Relaxed surfaces of Co28Ni (I-43m)

Miller indices refer to the conventional cell with roughly a = 8.6 Å. A slab's termination, or an adsorbate's site, needn't be the most stable one. Unless it was free, the lattice is the bulk crystal's, which may come from another functional.

A (100) slab (56 Co and 2 Ni atoms, net moment 99.8 μB), relaxed in RPBE:
58
Lattice="8.713 0 0 0 8.713 0 0 0 22.1792" pbc="T T F"
Co 7.855 0.858 7.007
Co 0.858 7.855 7.007
Co 5.952 2.761 7.667
Co 2.761 5.952 7.667
Co 5.562 0.385 7.807
Co 8.327 3.151 7.807
Co 0.385 5.562 7.807
Co 3.151 8.327 7.807
Co 3.602 1.953 8.073
Co 1.953 3.602 8.073
Co 6.76 5.111 8.073
Co 5.111 6.76 8.073
Co 1.228 1.228 8.335
Co 7.485 7.485 8.335
Ni 4.356 4.356 9.042
Co 7.454 1.259 9.23
Co 1.259 7.454 9.23
Co 5.106 1.928 9.78
Co 6.785 3.607 9.78
Co 1.928 5.106 9.78
Co 3.607 6.785 9.78
Co 3.141 0.392 10.084
Co 0.392 3.141 10.084
Co 8.321 5.572 10.084
Co 5.572 8.321 10.084
Co 2.815 2.815 10.506
Co 5.898 5.898 10.506
Co 0.802 0.802 10.665
Co 7.911 7.911 10.665
Co 5.158 3.555 11.514
Co 3.555 5.158 11.514
Co 7.172 1.541 11.673
Co 1.541 7.172 11.673
Co 4.749 1.215 12.095
Co 7.498 3.964 12.095
Co 1.215 4.749 12.095
Co 3.964 7.498 12.095
Co 2.428 0.749 12.399
Co 0.749 2.428 12.399
Co 7.964 6.285 12.399
Co 6.285 7.964 12.399
Co 3.097 3.097 12.949
Co 5.616 5.616 12.949
Ni 0 0 13.138
Co 5.585 3.128 13.844
Co 3.128 5.585 13.844
Co 6.31 0.755 14.107
Co 7.958 2.403 14.107
Co 0.755 6.31 14.107
Co 2.403 7.958 14.107
Co 3.971 1.205 14.372
Co 1.205 3.971 14.372
Co 7.508 4.742 14.372
Co 4.742 7.508 14.372
Co 1.596 1.596 14.513
Co 7.117 7.117 14.513
Co 3.498 3.498 15.172
Co 5.215 5.215 15.172

A (100) slab with O added as an adsorbate (56 Co, 2 Ni and 1 O atoms, net moment 99.4 μB), relaxed in RPBE with the first 29 atoms held:
59
Lattice="8.713 0 0 0 8.713 0 0 0 22.1792" pbc="T T F"
Co 7.855 0.858 5.757
Co 0.858 7.855 5.757
Co 5.952 2.761 6.417
Co 2.761 5.952 6.417
Co 5.562 0.385 6.557
Co 8.327 3.151 6.557
Co 0.385 5.562 6.557
Co 3.151 8.327 6.557
Co 3.602 1.953 6.823
Co 1.953 3.602 6.823
Co 6.76 5.111 6.823
Co 5.111 6.76 6.823
Co 1.228 1.228 7.085
Co 7.485 7.485 7.085
Ni 4.356 4.356 7.792
Co 7.454 1.259 7.98
Co 1.259 7.454 7.98
Co 5.106 1.928 8.53
Co 6.785 3.607 8.53
Co 1.928 5.106 8.53
Co 3.607 6.785 8.53
Co 3.141 0.392 8.834
Co 0.392 3.141 8.834
Co 8.321 5.572 8.834
Co 5.572 8.321 8.834
Co 2.815 2.815 9.256
Co 5.898 5.898 9.256
Co 0.802 0.802 9.415
Co 7.911 7.911 9.415
Co 7.087 1.641 10.302
Co 1.637 7.112 10.304
Co 5.185 3.538 10.353
Co 3.535 5.212 10.4
Co 7.584 4.106 10.77
Co 4.123 7.532 10.845
Co 4.713 1.225 11.047
Co 2.389 0.684 11.105
Co 0.692 2.407 11.093
Co 1.238 4.737 11.101
Co 8.177 6.419 11.344
Co 6.405 8.104 11.292
Co 5.857 5.666 11.484
Co 3.033 3.016 11.569
Co 7.931 1.054 12.499
Co 6.148 2.863 12.485
Co 2.704 6.251 12.504
Ni 0.966 8.036 12.569
Co 4.384 4.55 12.929
Co 8.502 3.424 12.968
Co 3.349 8.622 13.029
Co 1.6 1.676 13.166
Co 4.992 6.974 13.156
Co 5.708 0.597 13.251
Co 3.991 2.219 13.537
Co 2.108 4.047 13.461
Co 6.777 5.034 13.533
Co 0.503 5.769 13.45
Co 7.393 7.548 13.474
O 7.824 6.157 14.644

A (100) slab (56 Co and 2 Ni atoms, net moment 99.2 μB), relaxed in RPBE with the first 29 atoms held:
58
Lattice="8.713 0 0 0 8.713 0 0 0 22.1792" pbc="T T F"
Co 7.855 0.858 5.757
Co 0.858 7.855 5.757
Co 5.952 2.761 6.417
Co 2.761 5.952 6.417
Co 5.562 0.385 6.557
Co 8.327 3.151 6.557
Co 0.385 5.562 6.557
Co 3.151 8.327 6.557
Co 3.602 1.953 6.823
Co 1.953 3.602 6.823
Co 6.76 5.111 6.823
Co 5.111 6.76 6.823
Co 1.228 1.228 7.085
Co 7.485 7.485 7.085
Ni 4.356 4.356 7.792
Co 7.454 1.259 7.98
Co 1.259 7.454 7.98
Co 5.106 1.928 8.53
Co 6.785 3.607 8.53
Co 1.928 5.106 8.53
Co 3.607 6.785 8.53
Co 3.141 0.392 8.834
Co 0.392 3.141 8.834
Co 8.321 5.572 8.834
Co 5.572 8.321 8.834
Co 2.815 2.815 9.256
Co 5.898 5.898 9.256
Co 0.802 0.802 9.415
Co 7.911 7.911 9.415
Co 7.1 1.634 10.298
Co 3.542 5.175 10.347
Co 1.642 7.101 10.308
Co 5.205 3.51 10.36
Co 7.586 4.103 10.813
Co 4.117 7.52 10.818
Co 2.402 0.652 11.12
Co 4.739 1.201 11.076
Co 0.737 2.417 11.104
Co 1.266 4.725 11.076
Co 8.147 6.403 11.307
Co 6.393 8.072 11.298
Co 5.743 5.661 11.455
Co 3.073 3.009 11.577
Co 8.053 0.923 12.411
Co 6.222 2.786 12.476
Co 2.848 6.159 12.501
Ni 1.083 7.93 12.645
Co 8.555 3.315 13.036
Co 4.499 4.461 13.041
Co 3.451 8.541 13.023
Co 1.67 1.59 13.185
Co 5.829 0.545 13.282
Co 6.937 5.051 13.313
Co 0.559 5.682 13.273
Co 5.138 6.912 13.272
Co 7.499 7.421 13.402
Co 4.061 2.132 13.493
Co 2.171 3.974 13.489

A (100) slab with H added as an adsorbate (56 Co, 1 H and 2 Ni atoms, net moment 99 μB), relaxed in RPBE with the first 33 atoms held:
59
Lattice="8.713 0 0 0 8.713 0 0 0 22.1792" pbc="T T F"
Co 7.855 0.858 5.757
Co 0.858 7.855 5.757
Co 5.952 2.761 6.417
Co 2.761 5.952 6.417
Co 5.562 0.385 6.557
Co 8.327 3.151 6.557
Co 0.385 5.562 6.557
Co 3.151 8.327 6.557
Co 3.602 1.953 6.823
Co 1.953 3.602 6.823
Co 6.76 5.111 6.823
Co 5.111 6.76 6.823
Co 1.228 1.228 7.085
Co 7.485 7.485 7.085
Ni 4.356 4.356 7.792
Co 7.454 1.259 7.98
Co 1.259 7.454 7.98
Co 5.106 1.928 8.53
Co 6.785 3.607 8.53
Co 1.928 5.106 8.53
Co 3.607 6.785 8.53
Co 3.141 0.392 8.834
Co 0.392 3.141 8.834
Co 8.321 5.572 8.834
Co 5.572 8.321 8.834
Co 2.815 2.815 9.256
Co 5.898 5.898 9.256
Co 0.802 0.802 9.415
Co 7.911 7.911 9.415
Co 5.158 3.555 10.264
Co 3.555 5.158 10.264
Co 7.172 1.541 10.423
Co 1.541 7.172 10.423
Co 4.752 1.212 10.838
Co 7.5 3.963 10.843
Co 1.214 4.751 10.86
Co 3.965 7.498 10.85
Co 7.963 6.284 11.147
Co 6.285 7.961 11.149
Co 2.429 0.749 11.157
Co 0.754 2.429 11.153
Co 3.1 3.095 11.689
Co 5.616 5.613 11.702
Ni 0.012 0.006 11.897
Co 5.585 3.119 12.592
Co 3.137 5.58 12.595
Co 7.951 2.402 12.848
Co 0.757 6.306 12.848
Co 6.323 0.742 12.86
Co 2.407 7.95 12.857
Co 3.997 1.182 13.095
Co 1.201 3.981 13.147
Co 7.505 4.744 13.118
Co 4.75 7.485 13.132
Co 1.607 1.588 13.291
Co 7.122 7.112 13.26
Co 3.482 3.467 13.93
Co 5.21 5.177 13.919
H 1.868 2.918 14.414

A (100) slab with H added as an adsorbate (56 Co, 1 H and 2 Ni atoms, net moment 99 μB), relaxed in RPBE with the first 33 atoms held:
59
Lattice="8.713 0 0 0 8.713 0 0 0 22.1792" pbc="T T F"
Co 7.855 0.858 5.757
Co 0.858 7.855 5.757
Co 5.952 2.761 6.417
Co 2.761 5.952 6.417
Co 5.562 0.385 6.557
Co 8.327 3.151 6.557
Co 0.385 5.562 6.557
Co 3.151 8.327 6.557
Co 3.602 1.953 6.823
Co 1.953 3.602 6.823
Co 6.76 5.111 6.823
Co 5.111 6.76 6.823
Co 1.228 1.228 7.085
Co 7.485 7.485 7.085
Ni 4.356 4.356 7.792
Co 7.454 1.259 7.98
Co 1.259 7.454 7.98
Co 5.106 1.928 8.53
Co 6.785 3.607 8.53
Co 1.928 5.106 8.53
Co 3.607 6.785 8.53
Co 3.141 0.392 8.834
Co 0.392 3.141 8.834
Co 8.321 5.572 8.834
Co 5.572 8.321 8.834
Co 2.815 2.815 9.256
Co 5.898 5.898 9.256
Co 0.802 0.802 9.415
Co 7.911 7.911 9.415
Co 5.158 3.555 10.264
Co 3.555 5.158 10.264
Co 7.172 1.541 10.423
Co 1.541 7.172 10.423
Co 4.75 1.218 10.846
Co 1.213 4.75 10.842
Co 3.964 7.5 10.843
Co 7.494 3.965 10.858
Co 2.429 0.75 11.148
Co 0.749 2.431 11.149
Co 6.286 7.964 11.15
Co 7.968 6.285 11.154
Co 3.098 3.094 11.697
Co 5.618 5.619 11.7
Ni 8.711 0.007 11.872
Co 5.588 3.139 12.595
Co 3.122 5.59 12.585
Co 6.309 0.757 12.856
Co 7.952 2.41 12.85
Co 0.753 6.309 12.897
Co 2.401 7.956 12.851
Co 3.969 1.205 13.122
Co 1.217 3.959 13.116
Co 4.736 7.509 13.116
Co 7.501 4.737 13.158
Co 1.593 1.59 13.26
Co 7.114 7.144 13.276
Co 3.498 3.493 13.92
Co 5.183 5.215 13.919
H 8.224 6.064 14.106

A (100) slab with H added as an adsorbate (56 Co, 1 H and 2 Ni atoms, net moment 99.1 μB), relaxed in RPBE with the first 33 atoms held:
59
Lattice="8.713 0 0 0 8.713 0 0 0 22.1792" pbc="T T F"
Co 7.855 0.858 5.757
Co 0.858 7.855 5.757
Co 5.952 2.761 6.417
Co 2.761 5.952 6.417
Co 5.562 0.385 6.557
Co 8.327 3.151 6.557
Co 0.385 5.562 6.557
Co 3.151 8.327 6.557
Co 3.602 1.953 6.823
Co 1.953 3.602 6.823
Co 6.76 5.111 6.823
Co 5.111 6.76 6.823
Co 1.228 1.228 7.085
Co 7.485 7.485 7.085
Ni 4.356 4.356 7.792
Co 7.454 1.259 7.98
Co 1.259 7.454 7.98
Co 5.106 1.928 8.53
Co 6.785 3.607 8.53
Co 1.928 5.106 8.53
Co 3.607 6.785 8.53
Co 3.141 0.392 8.834
Co 0.392 3.141 8.834
Co 8.321 5.572 8.834
Co 5.572 8.321 8.834
Co 2.815 2.815 9.256
Co 5.898 5.898 9.256
Co 0.802 0.802 9.415
Co 7.911 7.911 9.415
Co 5.158 3.555 10.264
Co 3.555 5.158 10.264
Co 7.172 1.541 10.423
Co 1.541 7.172 10.423
Co 4.75 1.211 10.841
Co 7.501 3.963 10.84
Co 1.215 4.749 10.846
Co 3.964 7.498 10.845
Co 2.429 0.749 11.147
Co 0.752 2.427 11.148
Co 7.964 6.284 11.148
Co 6.286 7.96 11.148
Co 3.095 3.093 11.696
Co 5.62 5.617 11.696
Ni 0.001 8.712 11.889
Co 5.587 3.124 12.578
Co 3.132 5.58 12.584
Co 6.312 0.75 12.854
Co 7.962 2.4 12.853
Co 0.755 6.307 12.855
Co 2.405 7.957 12.853
Co 3.975 1.207 13.113
Co 1.213 3.97 13.117
Co 7.505 4.738 13.113
Co 4.742 7.498 13.117
Co 1.609 1.605 13.26
Co 7.108 7.103 13.26
Co 3.504 3.496 13.97
Co 5.216 5.207 13.97
H 4.361 4.351 15.13

A (100) slab with CO2H added as an adsorbate (1 C, 56 Co, 1 H, 2 Ni and 2 O atoms, net moment 98.8 μB), relaxed in RPBE with the first 29 atoms held:
62
Lattice="8.713 0 0 0 8.713 0 0 0 22.1792" pbc="T T F"
Co 7.855 0.858 5.757
Co 0.858 7.855 5.757
Co 5.952 2.761 6.417
Co 2.761 5.952 6.417
Co 5.562 0.385 6.557
Co 8.327 3.151 6.557
Co 0.385 5.562 6.557
Co 3.151 8.327 6.557
Co 3.602 1.953 6.823
Co 1.953 3.602 6.823
Co 6.76 5.111 6.823
Co 5.111 6.76 6.823
Co 1.228 1.228 7.085
Co 7.485 7.485 7.085
Ni 4.356 4.356 7.792
Co 7.454 1.259 7.98
Co 1.259 7.454 7.98
Co 5.106 1.928 8.53
Co 6.785 3.607 8.53
Co 1.928 5.106 8.53
Co 3.607 6.785 8.53
Co 3.141 0.392 8.834
Co 0.392 3.141 8.834
Co 8.321 5.572 8.834
Co 5.572 8.321 8.834
Co 2.815 2.815 9.256
Co 5.898 5.898 9.256
Co 0.802 0.802 9.415
Co 7.911 7.911 9.415
Co 7.081 1.633 10.3
Co 5.194 3.538 10.35
Co 1.658 7.118 10.295
Co 3.559 5.198 10.394
Co 7.616 4.082 10.728
Co 4.124 7.494 10.869
Co 4.707 1.206 11.022
Co 1.261 4.706 11.023
Co 2.37 0.639 11.128
Co 0.699 2.398 11.111
Co 8.234 6.404 11.241
Co 6.378 8.074 11.247
Co 3.035 2.976 11.563
Co 5.993 5.601 11.589
Co 7.941 0.991 12.473
Co 6.147 2.849 12.462
Co 2.659 6.223 12.498
Ni 0.949 7.982 12.661
Co 4.357 4.521 12.881
Co 8.433 3.433 12.96
Co 3.347 8.592 13.048
Co 5.729 0.53 13.224
Co 1.586 1.639 13.181
Co 4.953 6.896 13.212
Co 7.34 7.305 13.252
Co 0.435 5.686 13.399
Co 4.014 2.179 13.515
Co 2.096 4.003 13.456
Co 6.569 4.936 13.863
C 8.639 5.637 15.22
O 7.522 5.155 15.596
H 1.518 6.455 15.809
O 0.704 6.106 16.223

A (100) slab (56 Co and 2 Ni atoms, net moment 99.5 μB), relaxed in RPBE with the first 29 atoms held:
58
Lattice="8.713 0 0 0 8.713 0 0 0 22.1792" pbc="T T F"
Co 7.855 0.858 5.757
Co 0.858 7.855 5.757
Co 5.952 2.761 6.417
Co 2.761 5.952 6.417
Co 5.562 0.385 6.557
Co 8.327 3.151 6.557
Co 0.385 5.562 6.557
Co 3.151 8.327 6.557
Co 3.602 1.953 6.823
Co 1.953 3.602 6.823
Co 6.76 5.111 6.823
Co 5.111 6.76 6.823
Co 1.228 1.228 7.085
Co 7.485 7.485 7.085
Ni 4.356 4.356 7.792
Co 7.454 1.259 7.98
Co 1.259 7.454 7.98
Co 5.106 1.928 8.53
Co 6.785 3.607 8.53
Co 1.928 5.106 8.53
Co 3.607 6.785 8.53
Co 3.141 0.392 8.834
Co 0.392 3.141 8.834
Co 8.321 5.572 8.834
Co 5.572 8.321 8.834
Co 2.815 2.815 9.256
Co 5.898 5.898 9.256
Co 0.802 0.802 9.415
Co 7.911 7.911 9.415
Co 5.194 3.521 10.173
Co 3.564 5.148 10.179
Co 1.572 7.142 10.306
Co 7.091 1.621 10.409
Co 1.278 4.695 10.85
Co 4.022 7.438 10.839
Co 4.691 1.148 10.919
Co 7.568 4.025 10.914
Co 0.846 2.426 11.221
Co 6.289 7.868 11.227
Co 2.377 0.614 11.257
Co 8.101 6.337 11.262
Co 3.257 3.2 11.584
Co 5.511 5.461 11.582
Co 8.511 0.205 11.763
Co 5.751 2.968 12.388
Co 3.001 5.72 12.421
Ni 1.337 7.392 12.805
Co 6.147 0.682 12.935
Co 8.038 2.572 12.933
Co 0.45 5.168 13.068
Co 3.566 8.279 13.056
Co 1.398 1.098 13.355
Co 3.847 1.832 13.366
Co 1.874 3.408 13.38
Co 6.895 4.877 13.353
Co 5.311 6.836 13.387
Co 7.623 7.322 13.358
Co 4.373 4.346 13.643

A (100) slab with CO2H added as an adsorbate (1 C, 56 Co, 1 H, 2 Ni and 2 O atoms, net moment 100.1 μB), relaxed in RPBE with the first 29 atoms held:
62
Lattice="8.713 0 0 0 8.713 0 0 0 22.1792" pbc="T T F"
Co 7.855 0.858 5.757
Co 0.858 7.855 5.757
Co 5.952 2.761 6.417
Co 2.761 5.952 6.417
Co 5.562 0.385 6.557
Co 8.327 3.151 6.557
Co 0.385 5.562 6.557
Co 3.151 8.327 6.557
Co 3.602 1.953 6.823
Co 1.953 3.602 6.823
Co 6.76 5.111 6.823
Co 5.111 6.76 6.823
Co 1.228 1.228 7.085
Co 7.485 7.485 7.085
Ni 4.356 4.356 7.792
Co 7.454 1.259 7.98
Co 1.259 7.454 7.98
Co 5.106 1.928 8.53
Co 6.785 3.607 8.53
Co 1.928 5.106 8.53
Co 3.607 6.785 8.53
Co 3.141 0.392 8.834
Co 0.392 3.141 8.834
Co 8.321 5.572 8.834
Co 5.572 8.321 8.834
Co 2.815 2.815 9.256
Co 5.898 5.898 9.256
Co 0.802 0.802 9.415
Co 7.911 7.911 9.415
Co 5.135 3.557 10.186
Co 3.521 5.186 10.169
Co 7.138 1.587 10.299
Co 1.636 7.088 10.408
Co 7.453 4.03 10.819
Co 4.688 1.291 10.87
Co 1.152 4.694 10.946
Co 4.049 7.561 10.881
Co 2.428 0.844 11.209
Co 7.886 6.303 11.224
Co 0.641 2.353 11.277
Co 6.342 8.113 11.272
Co 3.132 3.308 11.628
Co 5.48 5.508 11.568
Co 0.232 8.529 11.757
Co 5.757 3.015 12.409
Co 2.995 5.744 12.386
Ni 7.451 1.389 12.769
Co 0.715 6.216 12.927
Co 2.634 8.037 12.909
Co 8.367 3.635 12.995
Co 5.257 0.49 13.092
Co 3.473 1.858 13.299
Co 4.921 6.935 13.311
Co 6.885 5.344 13.361
Co 7.367 7.663 13.362
Co 1.131 1.335 13.479
Co 1.885 3.949 13.61
Co 4.453 4.429 13.625
O 1.045 1.499 15.461
O 1.692 3.681 15.571
C 1.324 2.573 16.081
H 1.238 2.545 17.184

A (100) slab with CO2H added as an adsorbate (1 C, 56 Co, 1 H, 2 Ni and 2 O atoms, net moment 100.4 μB), relaxed in RPBE with the first 29 atoms held:
62
Lattice="8.713 0 0 0 8.713 0 0 0 22.1792" pbc="T T F"
Co 7.855 0.858 5.757
Co 0.858 7.855 5.757
Co 5.952 2.761 6.417
Co 2.761 5.952 6.417
Co 5.562 0.385 6.557
Co 8.327 3.151 6.557
Co 0.385 5.562 6.557
Co 3.151 8.327 6.557
Co 3.602 1.953 6.823
Co 1.953 3.602 6.823
Co 6.76 5.111 6.823
Co 5.111 6.76 6.823
Co 1.228 1.228 7.085
Co 7.485 7.485 7.085
Ni 4.356 4.356 7.792
Co 7.454 1.259 7.98
Co 1.259 7.454 7.98
Co 5.106 1.928 8.53
Co 6.785 3.607 8.53
Co 1.928 5.106 8.53
Co 3.607 6.785 8.53
Co 3.141 0.392 8.834
Co 0.392 3.141 8.834
Co 8.321 5.572 8.834
Co 5.572 8.321 8.834
Co 2.815 2.815 9.256
Co 5.898 5.898 9.256
Co 0.802 0.802 9.415
Co 7.911 7.911 9.415
Co 7.07 1.656 10.294
Co 5.118 3.614 10.261
Co 1.579 7.156 10.28
Co 3.502 5.256 10.45
Co 4.658 1.238 10.748
Co 7.492 4.078 10.681
Co 1.2 4.625 10.822
Co 4.077 7.556 10.934
Co 2.379 0.67 11.22
Co 0.553 2.377 11.21
Co 6.409 8.111 11.196
Co 8.225 6.261 11.413
Co 3.066 2.948 11.595
Co 5.884 5.621 11.679
Ni 0.508 8.247 12.362
Co 5.764 2.986 12.481
Co 2.315 6.35 12.452
Co 7.52 1.275 12.666
Co 8.049 3.834 12.916
Co 5.161 0.591 12.98
Co 4.065 4.653 12.964
Co 1.714 4.114 13.203
Co 4.624 6.948 13.243
Co 1.265 1.749 13.278
Co 7.004 7.413 13.271
Co 2.848 8.558 13.328
Co 3.628 2.28 13.741
Co 0.254 6.003 13.749
Co 6.274 5.122 14.027
O 0.125 6.036 15.715
O 6.731 5.191 15.925
C 7.838 5.624 16.384
H 7.939 5.644 17.485

A (100) slab with CO2H added as an adsorbate (1 C, 56 Co, 1 H, 2 Ni and 2 O atoms, net moment 99.7 μB), relaxed in RPBE with the first 29 atoms held:
62
Lattice="8.713 0 0 0 8.713 0 0 0 22.1792" pbc="T T F"
Co 7.855 0.858 5.757
Co 0.858 7.855 5.757
Co 5.952 2.761 6.417
Co 2.761 5.952 6.417
Co 5.562 0.385 6.557
Co 8.327 3.151 6.557
Co 0.385 5.562 6.557
Co 3.151 8.327 6.557
Co 3.602 1.953 6.823
Co 1.953 3.602 6.823
Co 6.76 5.111 6.823
Co 5.111 6.76 6.823
Co 1.228 1.228 7.085
Co 7.485 7.485 7.085
Ni 4.356 4.356 7.792
Co 7.454 1.259 7.98
Co 1.259 7.454 7.98
Co 5.106 1.928 8.53
Co 6.785 3.607 8.53
Co 1.928 5.106 8.53
Co 3.607 6.785 8.53
Co 3.141 0.392 8.834
Co 0.392 3.141 8.834
Co 8.321 5.572 8.834
Co 5.572 8.321 8.834
Co 2.815 2.815 9.256
Co 5.898 5.898 9.256
Co 0.802 0.802 9.415
Co 7.911 7.911 9.415
Co 5.15 3.553 10.265
Co 3.549 5.154 10.265
Co 7.172 1.552 10.424
Co 1.548 7.177 10.428
Co 4.742 1.215 10.842
Co 7.491 3.975 10.838
Co 1.209 4.749 10.839
Co 3.969 7.497 10.837
Co 7.966 6.293 11.148
Co 6.288 7.974 11.148
Co 2.425 0.777 11.164
Co 0.769 2.429 11.164
Co 3.102 3.11 11.748
Co 5.618 5.627 11.691
Ni 0.003 0.009 11.874
Co 5.553 3.15 12.598
Co 3.138 5.565 12.595
Co 7.925 2.425 12.821
Co 2.415 7.937 12.823
Co 6.294 0.765 12.852
Co 0.755 6.306 12.852
Co 3.96 1.206 13.092
Co 1.192 3.971 13.085
Co 7.491 4.756 13.119
Co 4.747 7.504 13.116
Co 7.124 7.134 13.26
Co 1.537 1.549 13.41
Co 5.209 5.222 13.912
Co 3.486 3.503 14.055
O 1.425 1.446 15.401
O 2.995 3.026 15.883
C 2.118 2.15 16.193
H 1.951 1.994 17.275

A (100) slab with OH added as an adsorbate (56 Co, 1 H, 2 Ni and 1 O atoms, net moment 99.7 μB), relaxed in RPBE with the first 33 atoms held:
60
Lattice="8.713 0 0 0 8.713 0 0 0 22.1792" pbc="T T F"
Co 7.855 0.858 5.757
Co 0.858 7.855 5.757
Co 5.952 2.761 6.417
Co 2.761 5.952 6.417
Co 5.562 0.385 6.557
Co 8.327 3.151 6.557
Co 0.385 5.562 6.557
Co 3.151 8.327 6.557
Co 3.602 1.953 6.823
Co 1.953 3.602 6.823
Co 6.76 5.111 6.823
Co 5.111 6.76 6.823
Co 1.228 1.228 7.085
Co 7.485 7.485 7.085
Ni 4.356 4.356 7.792
Co 7.454 1.259 7.98
Co 1.259 7.454 7.98
Co 5.106 1.928 8.53
Co 6.785 3.607 8.53
Co 1.928 5.106 8.53
Co 3.607 6.785 8.53
Co 3.141 0.392 8.834
Co 0.392 3.141 8.834
Co 8.321 5.572 8.834
Co 5.572 8.321 8.834
Co 2.815 2.815 9.256
Co 5.898 5.898 9.256
Co 0.802 0.802 9.415
Co 7.911 7.911 9.415
Co 5.158 3.555 10.264
Co 3.555 5.158 10.264
Co 7.172 1.541 10.423
Co 1.541 7.172 10.423
Co 4.75 1.208 10.829
Co 1.205 4.748 10.822
Co 3.964 7.497 10.85
Co 7.493 3.963 10.853
Co 7.958 6.282 11.147
Co 6.283 7.96 11.148
Co 2.424 0.766 11.169
Co 0.763 2.42 11.172
Co 3.107 3.104 11.713
Co 5.611 5.613 11.704
Ni 0.009 0.01 11.899
Co 5.554 3.13 12.6
Co 3.126 5.56 12.594
Co 7.93 2.405 12.841
Co 2.402 7.936 12.835
Co 6.314 0.742 12.857
Co 0.74 6.314 12.855
Co 3.998 1.164 13.06
Co 1.162 4 13.053
Co 7.473 4.742 13.136
Co 4.74 7.473 13.133
Co 7.111 7.113 13.261
Co 1.549 1.556 13.385
Co 5.163 5.163 13.924
Co 3.418 3.453 14.01
O 2.269 2.326 15.135
H 1.594 2.799 15.654
